Relaxed crystal structures

Ba6LaY(BO3)6 (R-3), relaxed in r2SCAN:
{"group": "R-3", "cell": {"a": 13.014, "c": 9.667}, "sites": [["Ba", "18f", 0.0417, 0.4679, 0.3085], ["La", "3a", 0, 0, 0], ["Y", "3b", 0, 0, 0.5], ["B", "18f", 0.0579, 0.1966, 0.2406], ["O", "18f", 0.0054, 0.2575, 0.191], ["O", "18f", 0.042, 0.8767, 0.1538], ["O", "18f", 0.0496, 0.1659, 0.3795]]}

LaY(BH4)6 (Fm-3), relaxed in r2SCAN:
{"group": "Fm-3", "cell": {"a": 11.328}, "sites": [["La", "4a", 0, 0, 0], ["Y", "4b", 0.5, 0.5, 0.5], ["B", "24e", 0.2571, 0, 0], ["H", "48h", 0, 0.09, 0.1973], ["H", "48h", 0, 0.1832, 0.4101]]}

LaY(BF4)6 (R-3), relaxed in r2SCAN:
{"group": "R-3", "cell": {"a": 8.049, "c": 25.073}, "sites": [["La", "3a", 0, 0, 0], ["Y", "3b", 0, 0, 0.5], ["B", "18f", 0.0259, 0.338, 0.0713], ["F", "18f", 0.9089, 0.1408, 0.0806], ["F", "18f", 0.1355, 0.353, 0.0261], ["F", "18f", 0.164, 0.4149, 0.1165], ["F", "18f", 0.9346, 0.438, 0.0689]]}

Ba7Th(BO3)6 (R-3), relaxed in r2SCAN:
{"group": "R-3", "cell": {"a": 13.257, "c": 9.878}, "sites": [["Ba", "18f", 0.0379, 0.4612, 0.3134], ["Ba", "3a", 0, 0, 0], ["Th", "3b", 0, 0, 0.5], ["B", "18f", 0.0576, 0.2016, 0.244], ["O", "18f", -0.0015, 0.2541, 0.1964], ["O", "18f", 0.0499, 0.8692, 0.1662], ["O", "18f", 0.0434, 0.1662, 0.3812]]}

Ra7Th(BO3)6 (R-3), relaxed in r2SCAN:
{"group": "R-3", "cell": {"a": 13.623, "c": 10.035}, "sites": [["Ra", "18f", 0.0389, 0.4608, 0.3125], ["Ra", "3a", 0, 0, 0], ["Th", "3b", 0, 0, 0.5], ["B", "18f", 0.056, 0.1992, 0.2466], ["O", "18f", -0.0022, 0.2505, 0.2017], ["O", "18f", 0.0534, 0.8714, 0.1688], ["O", "18f", 0.0409, 0.1609, 0.3805]]}

Ra3Ac(BO3)3 (R-3), relaxed in r2SCAN:
{"group": "R-3", "cell": {"a": 13.497, "c": 9.935}, "sites": [["Ra", "18f", 0.0403, 0.4627, 0.3092], ["Ac", "3a", 0, 0, 0], ["Ac", "3b", 0, 0, 0.5], ["B", "18f", 0.0572, 0.2008, 0.2405], ["O", "18f", 0.0024, 0.2542, 0.1877], ["O", "18f", 0.0482, 0.8819, 0.1579], ["O", "18f", 0.0538, 0.1798, 0.3779]]}

Ba3La(BO3)3 (R-3), relaxed in PBE0:
{"group": "R-3", "cell": {"a": 13.136, "c": 9.767}, "sites": [["Ba", "18f", 0.0419, 0.4622, 0.3123], ["La", "3a", 0, 0, 0], ["La", "3b", 0, 0, 0.5], ["B", "18f", 0.0545, 0.2006, 0.2394], ["O", "18f", -0.0051, 0.2542, 0.1936], ["O", "18f", 0.0525, 0.8838, 0.1504], ["O", "18f", 0.0548, 0.1767, 0.3776]]}

Ra3La(BO3)3 (R-3), relaxed in r2SCAN:
{"group": "R-3", "cell": {"a": 13.39, "c": 9.864}, "sites": [["Ra", "18f", 0.0405, 0.4653, 0.3091], ["La", "3a", 0, 0, 0], ["La", "3b", 0, 0, 0.5], ["B", "18f", 0.0572, 0.1974, 0.2383], ["O", "18f", 0.0054, 0.2559, 0.1889], ["O", "18f", 0.0456, 0.8832, 0.1528], ["O", "18f", 0.0535, 0.1736, 0.3762]]}

Ra6YAc(BO3)6 (R-3), relaxed in PBE0:
{"group": "R-3", "cell": {"a": 13.369, "c": 9.814}, "sites": [["Ra", "18f", 0.038, 0.4636, 0.309], ["Y", "3a", 0, 0, 0], ["Ac", "3b", 0, 0, 0.5], ["B", "18f", 0.0539, 0.1963, 0.2327], ["O", "18f", 0.0023, 0.2565, 0.1876], ["O", "18f", 0.0504, 0.8939, 0.1423], ["O", "18f", 0.0574, 0.1778, 0.371]]}

Ba6SrTh(BO3)6 (R-3), relaxed in PBE0:
{"group": "R-3", "cell": {"a": 13.168, "c": 9.836}, "sites": [["Ba", "18f", 0.0373, 0.4598, 0.3163], ["Sr", "3a", 0, 0, 0], ["Th", "3b", 0, 0, 0.5], ["B", "18f", 0.0554, 0.199, 0.2402], ["O", "18f", -0.0036, 0.2542, 0.199], ["O", "18f", 0.0517, 0.8764, 0.1563], ["O", "18f", 0.0468, 0.1656, 0.3779]]}

Ra6LuAc(BO3)6 (R-3), relaxed in PBE0:
{"group": "R-3", "cell": {"a": 13.341, "c": 9.797}, "sites": [["Ra", "18f", 0.0375, 0.464, 0.3089], ["Lu", "3a", 0, 0, 0], ["Ac", "3b", 0, 0, 0.5], ["B", "18f", 0.0536, 0.1954, 0.2311], ["O", "18f", 0.003, 0.257, 0.1867], ["O", "18f", 0.0499, 0.8954, 0.1401], ["O", "18f", 0.058, 0.1775, 0.3698]]}

Ra6TmAc(BO3)6 (R-3), relaxed in PBE0:
{"group": "R-3", "cell": {"a": 13.345, "c": 9.787}, "sites": [["Ra", "18f", 0.0374, 0.464, 0.3085], ["Tm", "3a", 0, 0, 0], ["Ac", "3b", 0, 0, 0.5], ["B", "18f", 0.0536, 0.1954, 0.2312], ["O", "18f", 0.003, 0.2569, 0.1867], ["O", "18f", 0.0499, 0.8956, 0.1402], ["O", "18f", 0.0581, 0.1777, 0.37]]}

Ra6TmAc(BO3)6 (R-3), relaxed in r2SCAN:
{"group": "R-3", "cell": {"a": 13.323, "c": 9.788}, "sites": [["Ra", "18f", 0.0379, 0.465, 0.3093], ["Tm", "3a", 0, 0, 0], ["Ac", "3b", 0, 0, 0.5], ["B", "18f", 0.0559, 0.1957, 0.2305], ["O", "18f", 0.0069, 0.2584, 0.1834], ["O", "18f", 0.046, 0.8932, 0.1411], ["O", "18f", 0.0593, 0.1789, 0.3701]]}
